Relaxed structures from a DFT study of these cases:
- the reaction Hacac → acac* + H* (by O-H scission; Hacac = acetylacetone (enol)) on amorphous MoO3 with 4.1 OH per nm² (a model of molybdenum's native oxide)
- the reaction OH* + Hacac → acac* + H2O (Hacac = acetylacetone (enol)) on amorphous MoO3 with 4.1 OH per nm² (a model of molybdenum's native oxide)
- acetylacetone (enol) adsorbed on amorphous MoO3 with 4.1 OH per nm² (a model of molybdenum's native oxide)

They can include metastable forms and reference structures, such as a clean host or a free molecule. Learned potentials proposed many of the starting structures, and made any amorphous part.

A slab (C5H14Mo24O77), relaxed in r2SCAN+rVV10 with the first 43 atoms held:
120
Lattice="13 0 0 -6.5 11.2583 0 0 0 32.5" pbc="T T F"
O -2.15 4.494 6
O -0.95 9.185 7.228
O 8.567 1.091 7.396
Mo -2.117 4.834 7.626
O -1.539 6.527 7.747
O 6.435 5.624 7.984
O 9.152 5.327 8.115
O -0.499 4.086 8.322
O 10.257 3.019 8.43
O 5.812 8.746 8.506
O 2.169 2.164 8.592
O 3.189 4.625 8.637
Mo -1.074 8.255 8.609
O 0.763 7.199 8.722
Mo 8.962 1.84 8.828
O 2.924 8.847 8.979
O 7.749 3.328 9.081
Mo 7.602 5.463 9.164
O -2.623 8.65 9.317
O 4.824 2.537 9.488
Mo 2.947 3.269 9.6
O 0.022 9.267 9.84
O 9.829 0.616 9.915
O -0.38 1.605 9.936
O 7.693 7.056 9.885
Mo 1.635 8.255 9.87
Mo -0.29 3.282 9.985
O -5.095 9.765 10.029
O 7.378 1.193 10.089
Mo 6.277 8.704 10.109
O -2.503 11.09 10.23
Mo 6.331 2.698 10.397
O 1.331 3.843 10.587
O 6.424 4.612 10.554
O -1.199 6.78 10.633
O 5.244 7.024 10.683
O 5.21 9.742 10.908
Mo -3.538 9.984 10.949
O 9.081 5.018 10.977
O -1.529 3.874 11.064
O 2.178 7.141 11.236
O 3.85 4.557 11.278
O 2.118 9.838 11.312
O 3.042 2.051 11.451
Mo 9.028 0.249 11.62
O 9.07 2.454 11.72
Mo 4.91 5.761 11.883
O -2.718 8.586 11.972
O 5.973 2.443 12.055
Mo 9.674 4.045 12.283
Mo -1.508 7.236 12.259
O -4.09 10.899 12.345
O 7.07 8.23 12.372
O 10.328 0.196 12.662
O 7.537 0.493 12.841
O 0.161 7.743 12.773
O -2.134 5.75 12.934
O 0.861 2.065 13.009
Mo 2.758 1.692 13.136
O 6.132 5.117 13.09
O 3.921 6.668 13.073
Mo 1.95 7.072 13.214
O 11.112 3.118 13.487
O 4.577 0.718 13.584
O 8.627 4.415 13.633
O 3.353 3.076 13.882
O 1.487 5.587 13.852
Mo 6.292 1.155 13.977
Mo 7.024 8.362 14.106
Mo -0.509 2.291 14.236
O -1.894 8.008 14.439
O 2.214 8.195 14.479
O 6.614 2.839 14.603
O -4.53 9.114 14.716
O 5.638 9.292 14.658
O 2.163 0.742 14.873
O 11.971 0.758 14.891
Mo 6.722 4.736 14.896
O 7.067 6.711 14.894
H -2.254 10.706 14.864
H 2.849 9.535 15.037
O 6.578 0.228 15.344
O 3.305 10.369 15.351
O 0.069 3.26 15.512
O 5.281 4.83 15.72
O -2.467 10.367 15.757
H -0.822 4.686 15.851
O -1.568 5.31 16.02
Mo -2.485 8.369 16.022
H 8.453 6.882 16.094
O 7.968 4.632 16.239
Mo 4.867 10.476 16.281
O 10.159 2.917 16.432
O -3.611 6.797 16.363
Mo -4.38 11.036 16.401
O -6.124 10.699 16.61
Mo 9.873 4.584 16.729
H 10.661 1.475 17.077
O -1.209 8.106 17.062
O 4.825 9.137 17.283
O -3.862 9.299 17.293
O 10.919 0.576 17.42
O 2.5 0.884 17.598
H -4.609 8.75 17.772
H 5.846 7.249 18.005
O 5.254 6.459 18.116
H 4.844 3.893 18.227
O 7.39 7.863 18.334
O 9.924 4.748 18.403
C 5.836 5.616 18.932
C 5.051 4.385 19.18
C 7.813 7.026 19.197
H -3.092 7.421 19.153
C 7.065 5.871 19.508
H 4.082 4.649 19.608
H 5.572 3.7 19.843
C -3.891 7.301 19.887
H 7.478 5.149 20.196
H -3.977 8.248 20.425
H -3.617 6.507 20.576

A slab (C5H14Mo24O77), relaxed in r2SCAN+rVV10 with the first 43 atoms held:
120
Lattice="13 0 0 -6.5 11.2583 0 0 0 32.5" pbc="T T F"
O -2.15 4.494 6
O -0.95 9.185 7.228
O 8.567 1.091 7.396
Mo -2.117 4.834 7.626
O -1.539 6.527 7.747
O 6.435 5.624 7.984
O 9.152 5.327 8.115
O -0.499 4.086 8.322
O 10.257 3.019 8.43
O 5.812 8.746 8.506
O 2.169 2.164 8.592
O 3.189 4.625 8.637
Mo -1.074 8.255 8.609
O 0.763 7.199 8.722
Mo 8.962 1.84 8.828
O 2.924 8.847 8.979
O 7.749 3.328 9.081
Mo 7.602 5.463 9.164
O -2.623 8.65 9.317
O 4.824 2.537 9.488
Mo 2.947 3.269 9.6
O 0.022 9.267 9.84
O 9.829 0.616 9.915
O -0.38 1.605 9.936
O 7.693 7.056 9.885
Mo 1.635 8.255 9.87
Mo -0.29 3.282 9.985
O -5.095 9.765 10.029
O 7.378 1.193 10.089
Mo 6.277 8.704 10.109
O -2.503 11.09 10.23
Mo 6.331 2.698 10.397
O 1.331 3.843 10.587
O 6.424 4.612 10.554
O -1.199 6.78 10.633
O 5.244 7.024 10.683
O 5.21 9.742 10.908
Mo -3.538 9.984 10.949
O 9.081 5.018 10.977
O -1.529 3.874 11.064
O 2.178 7.141 11.236
O 3.85 4.557 11.278
O 2.118 9.838 11.312
O 3.042 2.052 11.444
Mo 9.022 0.252 11.62
O 9.069 2.45 11.699
Mo 4.911 5.76 11.886
O -2.719 8.584 11.964
O 5.97 2.444 12.055
Mo 9.673 4.035 12.276
Mo -1.513 7.23 12.258
O -4.085 10.901 12.349
O 7.102 8.269 12.368
O 10.32 0.201 12.665
O 7.53 0.506 12.842
O 0.158 7.727 12.779
O -2.14 5.744 12.929
O 0.844 2.036 12.99
Mo 2.739 1.695 13.123
O 6.124 5.124 13.102
O 3.916 6.666 13.072
Mo 1.947 7.055 13.215
O 11.094 3.095 13.489
O 4.561 0.729 13.599
O 8.614 4.394 13.616
O 1.487 5.561 13.839
O 3.316 3.081 13.879
Mo 6.281 1.163 13.981
Mo 7.051 8.376 14.103
Mo -0.525 2.258 14.23
O -1.92 8.017 14.407
O 2.203 8.163 14.495
O 6.576 2.848 14.622
O 5.641 9.259 14.667
O -4.527 9.147 14.753
O 11.966 0.726 14.905
O 2.135 0.758 14.882
Mo 6.752 4.738 14.905
O 7.157 6.713 14.856
H -2.269 10.731 14.89
H 2.841 9.5 15.059
O 6.571 0.227 15.34
O 3.296 10.335 15.369
O 0.076 3.224 15.489
O 5.335 4.92 15.758
O -2.481 10.381 15.78
H -0.784 4.738 15.935
O -1.571 5.326 15.965
H 8.512 6.869 15.953
Mo -2.462 8.372 16.005
O 8.021 4.629 16.216
H 2.071 4.575 16.262
Mo 4.859 10.443 16.297
O -3.605 6.837 16.381
Mo -4.391 11.064 16.403
O 10.213 2.916 16.532
O -6.117 10.669 16.631
Mo 9.914 4.592 16.763
O -1.138 8.136 16.981
H 10.69 1.456 17.138
C 2.37 4.643 17.312
O 4.832 9.093 17.284
O 10.921 0.532 17.442
H 3.336 5.139 17.366
O -3.803 9.328 17.362
O 2.464 0.923 17.594
H 2.45 3.62 17.685
H -4.444 8.823 17.873
C 1.345 5.387 18.085
O 0.209 4.749 18.283
O 9.974 4.828 18.419
H 2.464 7.17 18.399
C 1.528 6.66 18.572
H -0.363 5.417 18.837
H 0.44 9.381 18.901
C 0.474 7.302 19.289
O -0.61 6.713 19.519
C 0.652 8.718 19.746
H 1.675 8.913 20.067
H -0.05 8.945 20.546

A slab (C5H14Mo24O77), relaxed in r2SCAN+rVV10 with the first 43 atoms held:
120
Lattice="13 0 0 -6.5 11.2583 0 0 0 32.5" pbc="T T F"
O -2.15 4.494 6
O -0.95 9.185 7.228
O 8.567 1.091 7.396
Mo -2.117 4.834 7.626
O -1.539 6.527 7.747
O 6.435 5.624 7.984
O 9.152 5.327 8.115
O -0.499 4.086 8.322
O 10.257 3.019 8.43
O 5.812 8.746 8.506
O 2.169 2.164 8.592
O 3.189 4.625 8.637
Mo -1.074 8.255 8.609
O 0.763 7.199 8.722
Mo 8.962 1.84 8.828
O 2.924 8.847 8.979
O 7.749 3.328 9.081
Mo 7.602 5.463 9.164
O -2.623 8.65 9.317
O 4.824 2.537 9.488
Mo 2.947 3.269 9.6
O 0.022 9.267 9.84
O 9.829 0.616 9.915
O -0.38 1.605 9.936
O 7.693 7.056 9.885
Mo 1.635 8.255 9.87
Mo -0.29 3.282 9.985
O -5.095 9.765 10.029
O 7.378 1.193 10.089
Mo 6.277 8.704 10.109
O -2.503 11.09 10.23
Mo 6.331 2.698 10.397
O 1.331 3.843 10.587
O 6.424 4.612 10.554
O -1.199 6.78 10.633
O 5.244 7.024 10.683
O 5.21 9.742 10.908
Mo -3.538 9.984 10.949
O 9.081 5.018 10.977
O -1.529 3.874 11.064
O 2.178 7.141 11.236
O 3.85 4.557 11.278
O 2.118 9.838 11.312
O 3.05 2.054 11.451
Mo 9.024 0.249 11.621
O 9.058 2.452 11.715
Mo 4.919 5.748 11.884
O 5.967 2.426 12.049
O -2.714 8.582 11.975
Mo 9.672 4.035 12.277
Mo -1.509 7.237 12.26
O -4.075 10.899 12.348
O 7 8.351 12.469
O 10.312 0.199 12.68
O 7.525 0.474 12.823
O 0.17 7.726 12.811
O -2.139 5.759 12.932
O 0.87 2.067 13.01
Mo 2.774 1.711 13.139
O 6.097 5.015 13.053
O 3.923 6.658 13.078
Mo 1.946 7.03 13.202
O 11.117 3.134 13.455
O 4.563 0.753 13.623
O 8.632 4.414 13.631
O 1.508 5.506 13.758
O 3.329 3.117 13.874
Mo 6.309 1.147 13.988
Mo -0.497 2.339 14.231
Mo 6.97 8.389 14.206
O -1.936 8.006 14.452
O 6.717 2.798 14.589
O 2.272 8.055 14.559
O 7.011 6.643 14.746
O -4.563 9.114 14.803
O 5.62 9.342 14.827
O 2.157 0.775 14.888
O 11.985 0.825 14.917
Mo 6.769 4.74 14.877
H -2.254 10.746 14.906
H 2.898 9.556 15.118
O 6.586 0.188 15.335
O 0.082 3.352 15.477
O 3.302 10.368 15.503
O 5.312 4.704 15.686
H 3.604 7.282 15.664
H -0.838 4.804 15.791
O -2.484 10.391 15.79
O -1.559 5.439 16.008
Mo -2.491 8.394 16.039
O 7.985 4.671 16.247
O 4.421 7.217 16.199
O 10.21 3.032 16.314
Mo 4.882 10.6 16.408
Mo -4.37 11.097 16.423
O -3.621 6.851 16.455
Mo 9.887 4.673 16.713
H 2.7 5.232 16.689
H 8.445 7.059 16.733
O -6.114 10.8 16.682
H 10.693 1.682 16.967
O -1.167 8.206 17.035
C 4.203 6.574 17.328
O 7.001 7.664 17.309
O -3.897 9.324 17.348
O 10.928 0.807 17.394
H 2.087 6.733 17.383
C 2.859 5.964 17.488
H -4.713 8.786 17.53
O 2.562 0.947 17.597
O 4.815 9.468 17.631
C 5.183 6.477 18.287
C 6.493 7.025 18.275
O 9.948 4.757 18.391
H 2.744 5.47 18.448
H 4.905 5.929 19.176
H 8.319 6.47 19.238
C 7.332 6.853 19.508
H 7.482 7.838 19.96
H 6.881 6.194 20.245

A slab (C5H14Mo24O77), relaxed in r2SCAN+rVV10 with the first 43 atoms held:
120
Lattice="13 0 0 -6.5 11.2583 0 0 0 32.5" pbc="T T F"
O -2.15 4.494 6
O -0.95 9.185 7.228
O 8.567 1.091 7.396
Mo -2.117 4.834 7.626
O -1.539 6.527 7.747
O 6.435 5.624 7.984
O 9.152 5.327 8.115
O -0.499 4.086 8.322
O 10.257 3.019 8.43
O 5.812 8.746 8.506
O 2.169 2.164 8.592
O 3.189 4.625 8.637
Mo -1.074 8.255 8.609
O 0.763 7.199 8.722
Mo 8.962 1.84 8.828
O 2.924 8.847 8.979
O 7.749 3.328 9.081
Mo 7.602 5.463 9.164
O -2.623 8.65 9.317
O 4.824 2.537 9.488
Mo 2.947 3.269 9.6
O 0.022 9.267 9.84
O 9.829 0.616 9.915
O -0.38 1.605 9.936
O 7.693 7.056 9.885
Mo 1.635 8.255 9.87
Mo -0.29 3.282 9.985
O -5.095 9.765 10.029
O 7.378 1.193 10.089
Mo 6.277 8.704 10.109
O -2.503 11.09 10.23
Mo 6.331 2.698 10.397
O 1.331 3.843 10.587
O 6.424 4.612 10.554
O -1.199 6.78 10.633
O 5.244 7.024 10.683
O 5.21 9.742 10.908
Mo -3.538 9.984 10.949
O 9.081 5.018 10.977
O -1.529 3.874 11.064
O 2.178 7.141 11.236
O 3.85 4.557 11.278
O 2.118 9.838 11.312
O 3.038 2.052 11.454
Mo 9.028 0.25 11.621
O 9.079 2.451 11.71
Mo 4.909 5.762 11.885
O -2.717 8.587 11.97
O 5.975 2.445 12.056
Mo 9.673 4.042 12.28
Mo -1.508 7.237 12.259
O 7.097 8.236 12.349
O -4.09 10.901 12.345
O 10.331 0.197 12.659
O 7.542 0.507 12.846
O 0.164 7.739 12.767
O -2.138 5.752 12.937
O 0.857 2.059 13.016
Mo 2.754 1.689 13.137
O 6.125 5.125 13.096
O 3.916 6.669 13.073
Mo 1.947 7.061 13.212
O 11.107 3.115 13.505
O 4.576 0.715 13.582
O 8.612 4.4 13.618
O 1.48 5.569 13.833
O 3.351 3.07 13.886
Mo 6.287 1.163 13.978
Mo 7.044 8.366 14.082
Mo -0.515 2.278 14.245
O -1.879 8.018 14.429
O 2.199 8.172 14.493
O 6.571 2.851 14.619
O 5.633 9.272 14.62
O -4.527 9.143 14.697
O 2.161 0.74 14.885
O 11.964 0.74 14.89
Mo 6.73 4.74 14.904
O 7.131 6.716 14.865
H -2.248 10.7 14.868
H 2.82 9.513 15.016
O 6.578 0.234 15.343
O 3.291 10.347 15.317
O 0.065 3.232 15.531
O 5.303 4.914 15.741
O -2.461 10.363 15.761
H -0.81 4.648 15.917
H 8.507 6.864 15.966
Mo -2.451 8.359 16.026
O -1.535 5.29 16.103
O 7.996 4.631 16.217
Mo 4.854 10.426 16.242
O -3.586 6.795 16.331
Mo -4.385 11.005 16.391
O 10.175 2.922 16.571
O -6.128 10.637 16.592
Mo 9.88 4.599 16.796
O -1.159 8.101 17.044
H 10.684 1.424 17.121
O 4.799 9.07 17.223
O -3.835 9.275 17.289
O 10.931 0.507 17.419
O 2.457 0.836 17.616
H -4.54 8.707 17.79
H 6.973 6.311 18.245
O 7.478 7.816 18.422
O 9.867 4.841 18.458
O 6.317 5.589 18.478
H 3.809 4.951 18.987
H 6.526 10.32 19.1
C 5.528 6.097 19.394
C 6.707 8.225 19.351
C 4.45 5.185 19.84
C 5.707 7.379 19.875
C 6.876 9.617 19.861
H -5.066 9.825 20.028
H 4.883 4.242 20.178
H 3.852 5.625 20.633
H 5.042 7.752 20.638
H 6.314 9.788 20.776

A slab (C5H14Mo24O77), relaxed in r2SCAN+rVV10 with the first 43 atoms held:
120
Lattice="13 0 0 -6.5 11.2583 0 0 0 32.5" pbc="T T F"
O -2.15 4.494 6
O -0.95 9.185 7.229
O 8.567 1.091 7.396
Mo -2.117 4.834 7.626
O -1.539 6.527 7.747
O 6.435 5.624 7.984
O 9.152 5.327 8.115
O -0.499 4.086 8.322
O 10.257 3.019 8.43
O 5.812 8.746 8.506
O 2.169 2.164 8.592
O 3.189 4.625 8.637
Mo -1.074 8.255 8.609
O 0.763 7.199 8.722
Mo 8.962 1.84 8.828
O 2.924 8.847 8.979
O 7.749 3.328 9.081
Mo 7.602 5.463 9.164
O -2.623 8.65 9.317
O 4.824 2.537 9.488
Mo 2.947 3.269 9.6
O 0.022 9.267 9.84
O 9.829 0.616 9.915
O -0.38 1.605 9.937
O 7.693 7.056 9.885
Mo 1.635 8.255 9.87
Mo -0.29 3.282 9.985
O -5.095 9.765 10.029
O 7.378 1.193 10.089
Mo 6.277 8.704 10.109
O -2.503 11.09 10.23
Mo 6.331 2.698 10.397
O 1.331 3.843 10.587
O 6.424 4.612 10.554
O -1.199 6.78 10.633
O 5.244 7.024 10.683
O 5.21 9.742 10.908
Mo -3.538 9.984 10.949
O 9.081 5.018 10.977
O -1.529 3.874 11.064
O 2.178 7.141 11.236
O 3.85 4.557 11.278
O 2.118 9.838 11.312
O 3.049 2.056 11.457
Mo 9.013 0.253 11.614
O 9.086 2.459 11.707
Mo 4.905 5.766 11.885
O -2.726 8.582 11.96
O 5.971 2.442 12.056
Mo 9.676 4.045 12.288
Mo -1.499 7.249 12.257
O 7.109 8.271 12.323
O -4.087 10.907 12.346
O 10.32 0.205 12.644
O 0.189 7.723 12.737
O 7.534 0.524 12.851
O 0.854 2.046 12.993
O -2.154 5.787 12.962
Mo 2.737 1.684 13.13
O 6.147 5.156 13.059
O 3.912 6.669 13.083
Mo 1.942 7.008 13.206
O 4.563 0.709 13.606
O 11.09 3.131 13.572
O 8.616 4.368 13.643
O 1.477 5.484 13.738
O 3.329 3.056 13.904
Mo 6.272 1.176 13.981
Mo 7.088 8.354 14.057
Mo -0.535 2.186 14.229
O -1.743 8.181 14.368
O 6.503 2.872 14.635
O 2.152 8.056 14.555
O -4.5 9.177 14.643
O 5.627 9.154 14.662
O 11.914 0.617 14.769
O 7.29 6.692 14.768
O 2.123 0.736 14.899
Mo 6.697 4.755 14.909
H -2.256 10.795 14.93
H 2.772 9.415 15.042
O 6.581 0.254 15.346
O 3.266 10.254 15.294
H 8.844 6.749 15.526
O 0.039 2.944 15.62
H 10.034 4.062 15.57
O 5.22 5.061 15.616
O -2.477 10.416 15.808
Mo -2.349 8.409 15.971
O -3.356 6.784 16.102
Mo 4.84 10.332 16.203
O 7.811 4.689 16.311
H 2.105 4.82 16.268
O -0.54 5.541 16.302
H -1.749 4.732 16.39
H 1.839 6.553 16.401
Mo -4.424 10.979 16.38
O 10.377 4.159 16.47
O 6.848 10.552 16.551
C 1.738 5.607 16.934
O -1.072 8.201 17.021
H 11.179 1.422 17.099
C 0.292 5.347 17.204
O 11.007 0.502 17.345
O 4.707 9.042 17.254
O -3.839 9.188 17.255
O 2.372 0.791 17.63
H -4.458 8.552 17.658
Mo 9.016 5.254 17.835
H 2.341 5.62 17.839
O 8.11 6.624 18.3
C -0.067 4.86 18.52
O -2.264 5.708 18.541
O 8.583 4.003 18.874
H 0.723 4.424 19.117
C -1.271 5.029 19.121
H 10.55 3.92 20.495
C -1.572 4.57 20.505
H -0.731 4.034 20.937
H -1.818 5.431 21.13

A slab (C5H14Mo24O77), relaxed in r2SCAN+rVV10 with the first 43 atoms held:
120
Lattice="13 0 0 -6.5 11.2583 0 0 0 32.5" pbc="T T F"
O -2.151 4.494 6
O -0.95 9.185 7.229
O 8.567 1.091 7.396
Mo -2.117 4.834 7.626
O -1.539 6.527 7.747
O 6.435 5.624 7.984
O 9.152 5.327 8.115
O -0.499 4.087 8.322
O 10.257 3.019 8.43
O 5.813 8.746 8.506
O 2.169 2.164 8.592
O 3.189 4.625 8.637
Mo -1.074 8.255 8.609
O 0.763 7.199 8.722
Mo 8.963 1.84 8.828
O 2.924 8.847 8.979
O 7.749 3.328 9.081
Mo 7.602 5.463 9.164
O -2.623 8.65 9.317
O 4.824 2.537 9.488
Mo 2.947 3.269 9.6
O 0.022 9.267 9.84
O 9.829 0.616 9.915
O -0.38 1.605 9.937
O 7.693 7.056 9.885
Mo 1.635 8.255 9.87
Mo -0.291 3.282 9.985
O -5.095 9.765 10.029
O 7.378 1.193 10.089
Mo 6.277 8.704 10.109
O -2.503 11.09 10.23
Mo 6.331 2.698 10.397
O 1.331 3.843 10.587
O 6.424 4.612 10.554
O -1.199 6.78 10.633
O 5.244 7.024 10.683
O 5.21 9.742 10.908
Mo -3.538 9.984 10.949
O 9.081 5.018 10.977
O -1.529 3.874 11.064
O 2.178 7.141 11.236
O 3.85 4.557 11.278
O 2.118 9.838 11.312
O 3.037 2.054 11.442
Mo 9.011 0.254 11.616
O 9.056 2.445 11.664
Mo 4.914 5.757 11.889
O -2.68 8.614 11.994
O 5.96 2.439 12.052
Mo 9.665 4.016 12.266
Mo -1.505 7.238 12.257
O -4.089 10.904 12.344
O 7.19 8.294 12.353
O 10.308 0.211 12.661
O 7.521 0.513 12.838
O 0.153 7.715 12.798
O 0.828 2.016 12.99
O -2.161 5.763 12.955
Mo 2.723 1.703 13.119
O 6.125 5.153 13.087
O 3.908 6.667 13.082
Mo 1.954 6.999 13.211
O 11.078 3.046 13.454
O 4.535 0.74 13.613
O 8.574 4.356 13.581
O 1.481 5.473 13.731
O 3.287 3.095 13.879
Mo 6.263 1.17 13.974
Mo 7.126 8.366 14.09
Mo -0.56 2.2 14.227
O -1.925 8.015 14.521
O 6.532 2.852 14.612
O 2.162 8.035 14.565
O 5.681 9.203 14.629
O 7.296 6.691 14.818
O -4.501 9.187 14.787
O 11.885 0.668 14.896
O 2.102 0.781 14.883
Mo 6.818 4.736 14.913
H -2.287 5.578 14.965
H -2.282 10.815 14.96
H 2.807 9.365 15.057
O 6.562 0.235 15.333
O 3.285 10.208 15.33
O 0.007 3.12 15.52
O -2.352 4.838 15.581
O 5.385 5.001 15.728
O -2.505 10.472 15.851
H 2.937 4.697 16.015
H 8.566 6.89 15.958
Mo -2.5 8.459 16.097
O 8.005 4.534 16.235
Mo 4.84 10.361 16.253
Mo -4.435 11.141 16.431
O -3.632 6.997 16.519
O 0.602 5.863 16.633
O -6.153 10.7 16.627
H 3.099 6.266 16.783
H -0.325 5.653 16.91
C 2.819 5.227 16.966
O -1.229 8.163 17.142
Mo 9.776 4.452 17.211
O 4.898 8.97 17.184
H 10.431 1.257 17.35
O 9.802 2.752 17.435
C 1.403 5.129 17.352
O -3.846 9.459 17.449
O 10.833 0.353 17.484
O 2.354 1.054 17.596
H 3.481 4.775 17.699
O -1.278 4.722 17.914
H -4.53 8.914 17.856
C 0.949 4.278 18.356
C -0.406 4.036 18.572
O 9.177 5.18 18.617
H -1.057 2.059 18.947
H 1.677 3.699 18.904
C -0.867 2.979 19.509
H -1.802 3.27 19.987
H -0.105 2.761 20.254

A slab (C5H12Mo24O76), relaxed in r2SCAN+rVV10 with the first 43 atoms held:
117
Lattice="13 0 0 -6.5 11.2583 0 0 0 32.5" pbc="T T F"
O -2.151 4.494 6
O -0.95 9.185 7.229
O 8.567 1.091 7.396
Mo -2.117 4.834 7.626
O -1.539 6.527 7.747
O 6.435 5.624 7.984
O 9.152 5.327 8.115
O -0.499 4.087 8.322
O 10.257 3.019 8.43
O 5.813 8.746 8.506
O 2.169 2.164 8.592
O 3.189 4.625 8.637
Mo -1.074 8.255 8.609
O 0.763 7.199 8.722
Mo 8.963 1.84 8.828
O 2.924 8.847 8.979
O 7.749 3.328 9.081
Mo 7.602 5.463 9.164
O -2.623 8.65 9.317
O 4.824 2.537 9.488
Mo 2.947 3.269 9.6
O 0.022 9.267 9.84
O 9.829 0.616 9.915
O -0.38 1.605 9.937
O 7.693 7.056 9.885
Mo 1.635 8.255 9.87
Mo -0.291 3.282 9.985
O -5.095 9.765 10.029
O 7.378 1.193 10.089
Mo 6.277 8.704 10.109
O -2.503 11.09 10.23
Mo 6.331 2.698 10.397
O 1.331 3.843 10.587
O 6.424 4.612 10.554
O -1.199 6.78 10.633
O 5.244 7.024 10.683
O 5.21 9.742 10.908
Mo -3.538 9.984 10.949
O 9.081 5.018 10.977
O -1.529 3.874 11.064
O 2.178 7.141 11.236
O 3.85 4.557 11.278
O 2.118 9.838 11.312
O 3.032 2.054 11.453
Mo 9.02 0.253 11.619
O 9.075 2.442 11.693
Mo 4.907 5.763 11.882
O -2.691 8.61 11.999
O 5.968 2.437 12.054
Mo 9.662 4.031 12.283
Mo -1.514 7.229 12.258
O -4.098 10.905 12.341
O 7.139 8.266 12.354
O 10.319 0.201 12.661
O 7.526 0.503 12.843
O 0.153 7.702 12.804
O -2.181 5.77 12.948
Mo 2.731 1.693 13.131
O 0.854 2.073 13.051
O 6.128 5.121 13.085
O 3.932 6.681 13.063
Mo 1.93 6.995 13.195
O 11.083 3.146 13.528
O 4.554 0.688 13.595
O 8.572 4.366 13.597
O 1.565 5.422 13.643
O 3.362 3.052 13.894
Mo 6.263 1.139 13.977
Mo 7.088 8.357 14.09
Mo -0.548 2.277 14.275
O -1.87 7.992 14.518
O 6.521 2.831 14.632
O 2.219 8.012 14.552
O 5.676 9.247 14.645
O 7.193 6.695 14.831
O -4.484 9.117 14.751
O 2.15 0.74 14.897
O 11.905 0.718 14.876
Mo 6.712 4.714 14.883
H 2.835 9.362 15.029
H -2.264 10.698 14.971
O 6.564 0.208 15.338
O 3.279 10.226 15.302
O 0.013 3.149 15.599
O 5.286 4.956 15.709
H 2.54 4.662 15.931
H 8.601 6.707 15.85
O -2.493 10.358 15.86
O 0.243 6.125 16.017
Mo -2.49 8.351 16.079
O 7.947 4.628 16.209
H 2.896 6.36 16.204
Mo 4.826 10.416 16.231
O -3.585 6.714 16.409
Mo -4.419 11.052 16.413
O -6.152 10.686 16.608
C 2.446 5.475 16.654
O 10.134 3.087 16.852
C 0.98 5.719 16.904
H 10.635 1.429 17.144
O -1.24 8.165 17.156
O 4.841 9.08 17.24
Mo 9.598 4.649 17.301
O 10.843 0.495 17.389
O -3.927 9.267 17.369
O 2.435 0.892 17.624
H 2.995 5.206 17.555
O -1.761 5.449 17.739
H -4.665 8.764 17.729
C 0.513 5.422 18.261
C -0.773 5.288 18.637
O 8.897 4.474 18.816
H 1.261 5.243 19.023
H -1.709 3.973 20.037
C -1.215 4.948 20.017
H -1.944 5.68 20.372
H -0.366 4.928 20.697

A slab (C5H12Mo24O76), relaxed in r2SCAN+rVV10 with the first 43 atoms held:
117
Lattice="13 0 0 -6.5 11.2583 0 0 0 32.5" pbc="T T F"
O -2.15 4.494 6
O -0.95 9.185 7.229
O 8.567 1.091 7.396
Mo -2.117 4.834 7.626
O -1.539 6.527 7.747
O 6.435 5.624 7.984
O 9.152 5.327 8.115
O -0.499 4.086 8.322
O 10.257 3.019 8.43
O 5.812 8.746 8.506
O 2.169 2.164 8.592
O 3.189 4.625 8.637
Mo -1.074 8.255 8.609
O 0.763 7.199 8.722
Mo 8.962 1.84 8.828
O 2.924 8.847 8.979
O 7.749 3.328 9.081
Mo 7.602 5.463 9.164
O -2.623 8.65 9.317
O 4.824 2.537 9.488
Mo 2.947 3.269 9.6
O 0.022 9.267 9.84
O 9.829 0.616 9.915
O -0.38 1.605 9.937
O 7.693 7.056 9.885
Mo 1.635 8.255 9.87
Mo -0.29 3.282 9.985
O -5.095 9.765 10.029
O 7.378 1.193 10.089
Mo 6.277 8.704 10.109
O -2.503 11.09 10.23
Mo 6.331 2.698 10.397
O 1.331 3.843 10.587
O 6.424 4.612 10.554
O -1.199 6.78 10.633
O 5.244 7.024 10.683
O 5.21 9.742 10.908
Mo -3.538 9.984 10.949
O 9.081 5.018 10.977
O -1.529 3.874 11.064
O 2.178 7.141 11.236
O 3.85 4.557 11.278
O 2.118 9.838 11.312
O 3.046 2.05 11.456
Mo 9.025 0.253 11.621
O 9.071 2.449 11.71
Mo 4.902 5.767 11.883
O -2.715 8.593 11.976
O 5.97 2.437 12.055
Mo 9.654 4.041 12.3
Mo -1.503 7.242 12.253
O -4.094 10.902 12.347
O 7.077 8.253 12.367
O 10.323 0.197 12.666
O 0.178 7.738 12.746
O 7.538 0.51 12.853
O -2.163 5.78 12.949
Mo 2.757 1.678 13.132
O 0.886 2.062 13.068
O 6.127 5.138 13.074
O 3.92 6.683 13.077
Mo 1.956 7.075 13.215
O 11.104 3.147 13.493
O 4.579 0.664 13.582
O 8.571 4.377 13.624
O 1.495 5.587 13.844
O 3.39 3.034 13.897
Mo 6.269 1.155 13.975
Mo 7.069 8.346 14.1
Mo -0.517 2.33 14.275
O -1.773 8.039 14.404
O 2.203 8.199 14.489
O 6.476 2.86 14.626
O -4.485 9.127 14.682
O 5.669 9.228 14.71
O 7.222 6.678 14.833
O 2.226 0.711 14.939
O 11.984 0.772 14.925
Mo 6.659 4.733 14.907
H 2.86 9.501 15.037
H -2.158 10.613 14.986
O 6.579 0.246 15.351
O 3.336 10.328 15.356
O 0.065 3.264 15.543
O 5.189 5.017 15.631
H 8.786 6.564 15.588
O -2.42 10.245 15.852
Mo -2.397 8.221 15.997
O -3.388 6.581 16.126
O 7.782 4.594 16.329
Mo 4.891 10.475 16.277
Mo -4.34 10.933 16.386
O 10.306 3.486 16.507
O -6.086 10.613 16.609
O -1.129 7.924 17.045
H 10.859 1.537 17.062
O -3.885 9.056 17.262
O 10.969 0.627 17.4
O 4.821 9.196 17.355
Mo 9.363 4.52 17.487
H -4.641 8.485 17.451
O 2.565 0.672 17.667
O -2.103 5.39 18.371
O 8.314 6.219 18.453
O 8.833 3.531 18.734
H 0.031 6.717 19.092
C -1.974 6.162 19.412
C 8.675 6.879 19.467
H 6.698 7.681 19.609
C -0.571 6.281 19.892
C -3.018 6.837 20.003
H -4.996 8.839 19.977
H -0.168 5.286 20.089
C 7.67 7.803 20.083
H -0.499 6.897 20.784
H -2.799 7.461 20.857
H 7.588 7.607 21.154
